Relaxed structures: TiGeTe4

Sheets with different numbers of (010) layers were taken from layered TiGeTe4, stacked as in the bulk. Indices refer to the conventional cell of the ordered crystal (Cmc21). Each sheet stands free in vacuum, and its atoms and in-plane lattice relaxed.

A sheet of TiGeTe4 (Cmc21), 1 layer, relaxed in r2SCAN+D3(BJ):
12
Lattice="3.9011 0 0 0 10.7942 0 0 0 20.3417" pbc="T T F"
Te 1.951 5.776 6.594
Te 1.951 3.358 7.794
Te 0 8.358 8.08
Ti 0 5.364 8.639
Te 0 0.794 9.79
Ge 1.951 8.782 9.854
Ge 0 3.385 10.488
Te 1.951 6.191 10.552
Ti 1.951 10.761 11.703
Te 1.951 2.961 12.262
Te 0 8.755 12.547
Te 0 0.379 13.748

A sheet of TiGeTe4 (Cmc21), 1 layer, relaxed in rVV10:
12
Lattice="3.9546 0 0 0 10.9694 0 0 0 20.3417" pbc="T T F"
Te 1.977 5.875 6.55
Te 1.977 3.403 7.771
Te 0 8.491 8.006
Ti 0 5.454 8.61
Te 0 0.798 9.787
Ge 1.977 8.936 9.829
Ge 0 3.452 10.512
Te 1.977 6.283 10.555
Ti 1.977 10.938 11.732
Te 1.977 3.007 12.336
Te 0 8.888 12.571
Te 0 0.39 13.792

A sheet of TiGeTe4 (Cmc21), 2 layers, relaxed in r2SCAN+D3(BJ):
24
Lattice="3.9033 0 0 0 10.8176 0 0 0 28.4016" pbc="T T F"
Te 1.952 5.796 6.627
Te 1.952 3.374 7.822
Te 0 8.37 8.107
Ti 0 5.38 8.67
Te 0 0.797 9.809
Ge 1.952 8.806 9.875
Ge 0 3.395 10.502
Te 1.952 6.209 10.589
Ti 1.952 10.797 11.727
Te 1.952 2.943 12.26
Te 0 8.787 12.519
Te 0 0.348 13.803
Te 0 5.757 14.599
Te 0 3.378 15.883
Te 1.952 8.352 16.141
Ti 1.952 5.388 16.675
Te 1.952 0.801 17.812
Ge 0 8.804 17.9
Ge 1.952 3.398 18.527
Te 0 6.205 18.592
Ti 0 10.789 19.731
Te 0 2.961 20.295
Te 1.952 8.783 20.58
Te 1.952 0.387 21.775

A sheet of TiGeTe4 (Cmc21), 2 layers, relaxed in rVV10:
24
Lattice="3.9632 0 0 0 10.9945 0 0 0 28.4016" pbc="T T F"
Te 1.982 5.896 6.548
Te 1.982 3.421 7.761
Te 0 8.507 8.002
Ti 0 5.47 8.604
Te 0 0.797 9.785
Ge 1.982 8.962 9.819
Ge 0 3.464 10.49
Te 1.982 6.3 10.555
Ti 1.982 10.978 11.735
Te 1.982 2.992 12.295
Te 0 8.92 12.521
Te 0 0.357 13.836
Te 0 5.854 14.565
Te 0 3.423 15.881
Te 1.982 8.49 16.107
Ti 1.982 5.481 16.667
Te 1.982 0.803 17.846
Ge 0 8.961 17.912
Ge 1.982 3.465 18.582
Te 0 6.294 18.616
Ti 0 10.967 19.797
Te 0 3.01 20.4
Te 1.982 8.918 20.64
Te 1.982 0.399 21.853
